Relaxed surfaces of Cu2MgSiTe4 (I-42m)

Miller indices refer to the conventional cell with roughly a = 6.1 Å, c = 11.9 Å. A slab's termination, or an adsorbate's site, needn't be the most stable one. Unless it was free, the lattice is the bulk crystal's, which may come from another functional.

A (001) slab (6 Cu, 3 Mg, 3 Si and 12 Te atoms), relaxed in r2SCAN:
24
Lattice="6.1357 0 0 0 6.1357 0 0 0 32.0335" pbc="T T F"
Cu 0 3.068 8.437
Te 1.548 1.223 8.503
Te 4.588 4.912 8.503
Si 0 0 10.128
Mg 3.068 3.068 10.053
Te 4.722 1.445 11.688
Te 1.413 4.691 11.688
Cu 3.068 0 13.042
Cu 0 3.068 13.09
Te 1.651 1.64 14.448
Te 4.484 4.495 14.448
Mg 0 0 16.017
Si 3.068 3.068 16.017
Te 4.484 1.64 17.586
Te 1.651 4.495 17.586
Cu 0 3.068 18.943
Cu 3.068 0 18.991
Te 1.413 1.445 20.345
Te 4.722 4.691 20.345
Si 0 0 21.905
Mg 3.068 3.068 21.98
Te 4.588 1.223 23.53
Te 1.548 4.912 23.53
Cu 0 3.068 23.596

A (001) slab (6 Cu, 3 Mg, 3 Si and 12 Te atoms), relaxed in r2SCAN with the first 12 atoms held:
24
Lattice="6.1357 0 0 0 6.1357 0 0 0 30.6518" pbc="T T F"
Te 4.489 1.646 11.683
Te 1.646 4.489 11.683
Cu 3.068 0 13.064
Cu 0 3.068 13.064
Te 1.422 1.422 14.446
Te 4.714 4.714 14.446
Si 0 0 16.017
Mg 3.068 3.068 16.017
Te 4.714 1.422 17.587
Te 1.422 4.714 17.587
Cu 3.068 0 18.969
Cu 0 3.068 18.969
Cu 3.068 0 7.457
Cu 0 3.068 7.457
Te 1.531 1.531 8.403
Te 4.605 4.605 8.403
Si 3.068 3.068 10.06
Mg 0 0 10.184
Te 1.646 1.646 20.324
Te 4.49 4.49 20.324
Si 3.068 3.068 21.949
Mg 0 0 21.985
Te 4.457 1.678 23.482
Te 1.678 4.457 23.482

A (101) slab (12 Cu, 6 Mg, 6 Si and 24 Te atoms), relaxed in r2SCAN with the first 22 atoms held:
48
Lattice="7.3271 0 0 -2.1891 11.1439 0 0 0 30.6538" pbc="T T F"
Te 1.266 4.36 11.868
Te 3.835 9.932 11.868
Mg 4.758 1.184 12.605
Mg 0 6.756 12.605
Te 2.114 0.591 13.341
Te 4.683 6.163 13.341
Cu 1.095 2.874 13.966
Cu 3.664 8.446 13.966
Te 6.024 2.414 14.79
Te 1.266 7.986 14.79
Si 4.758 4.563 15.327
Si 0 10.135 15.327
Te 2.302 4.13 15.864
Te 4.871 9.702 15.864
Cu 5.853 0.68 16.688
Cu 1.095 6.252 16.688
Te 6.024 5.545 17.313
Te 1.266 11.116 17.313
Mg 2.189 2.369 18.049
Mg 4.758 7.941 18.049
Te 6.872 1.775 18.786
Te 2.114 7.347 18.786
Te 0.009 5.004 7.815
Te 2.413 10.24 7.784
Cu 3.869 1.188 9.015
Te 1.368 1.395 9.122
Te 3.661 6.666 9.134
Cu -1.172 6.799 9.121
Mg 6.288 0.337 9.473
Si 0.123 3.563 9.747
Si 2.499 8.757 9.855
Te 4.97 2.946 10.432
Te 0.026 8.545 10.477
Cu -1.077 10.803 11.118
Cu 3.614 5.169 11.191
Cu 5.99 4.104 19.476
Cu 1.241 9.706 19.513
Te 3.513 3.623 20.117
Te -1.327 9.215 20.223
Si 2.122 5.638 20.804
Si 6.91 0.346 20.888
Mg 3.279 8.605 21.2
Te -0.212 5.123 21.523
Cu 5.55 7.082 21.528
Te 2.247 11.068 21.497
Cu 2.642 1.797 21.553
Te 3.4 6.479 22.824
Te 0.662 1.19 22.891

A (103) slab (8 Cu, 4 Mg, 4 Si and 16 Te atoms), relaxed in r2SCAN with the first 12 atoms held:
32
Lattice="6.1357 0 0 -3.0678 10.9347 0 0 0 27.2985" pbc="T T F"
Mg 3.068 0.606 11.301
Te 4.714 2.84 11.734
Cu 3.068 4.782 12.13
Te -1.646 6.914 12.404
Si 3.068 8.959 12.958
Te 1.422 0.069 13.512
Cu 0 2.2 13.786
Te 1.646 4.143 14.182
Mg 0 6.377 14.615
Te 1.646 8.61 15.048
Cu 0 10.553 15.443
Te 4.489 1.75 15.717
Te 4.922 3.697 7.563
Te -1.024 8.117 7.969
Cu 3.151 2.19 8.245
Mg 3.795 5.939 8.868
Te 1.267 0.945 9.125
Cu 3.513 9.331 9.355
Si 0.077 3.16 9.673
Te 1.39 5.279 10.242
Cu -0.242 7.379 10.288
Te 1.572 9.226 10.905
Si 3.04 3.768 16.293
Te 4.44 5.859 16.786
Cu 2.959 7.932 17.172
Te -1.473 9.89 17.464
Mg 0.03 1.332 17.967
Cu 0.386 5.55 18.118
Te 1.772 3.463 18.449
Si 0.5 9.666 18.957
Te 1.52 7.469 19.267
Te 4.513 0.61 20.119

A (102) slab (10 Cu, 5 Mg, 5 Si and 20 Te atoms), relaxed in r2SCAN:
40
Lattice="6.1357 0 0 0 17.0305 0 0 0 23.1209" pbc="T T F"
Te 1.78 2.392 6.865
Te 1.34 6.474 7.104
Te 1.434 10.619 7.211
Te 1.647 14.809 7.325
Cu 0.454 4.234 7.887
Mg 0.579 0.293 8.037
Si 0.354 8.562 7.97
Cu 0.325 12.749 7.975
Cu 2.688 2.052 9.216
Te 4.367 12.644 9.326
Te 4.597 3.927 9.427
Mg 2.971 6.174 9.392
Cu 2.829 10.557 9.395
Si 3.019 14.809 9.413
Te 4.562 8.586 9.518
Te 4.308 16.999 9.506
Te 1.33 2.016 11.429
Cu 5.997 16.926 11.435
Te 1.534 14.92 11.512
Si 5.971 4.094 11.56
Te 1.534 10.299 11.609
Mg 6.066 12.609 11.56
Te 1.33 6.172 11.692
Cu 5.997 8.293 11.686
Te 4.308 8.22 13.615
Te 4.562 16.633 13.603
Mg 2.971 2.014 13.729
Te 4.597 4.262 13.694
Si 3.019 10.41 13.708
Cu 2.829 14.662 13.726
Te 4.367 12.575 13.795
Cu 2.688 6.137 13.905
Mg 0.579 7.896 15.084
Cu 0.325 12.47 15.146
Cu 0.454 3.954 15.234
Si 0.354 16.657 15.151
Te 1.647 10.409 15.796
Te 1.434 14.6 15.91
Te 1.34 1.714 16.017
Te 1.78 5.796 16.256
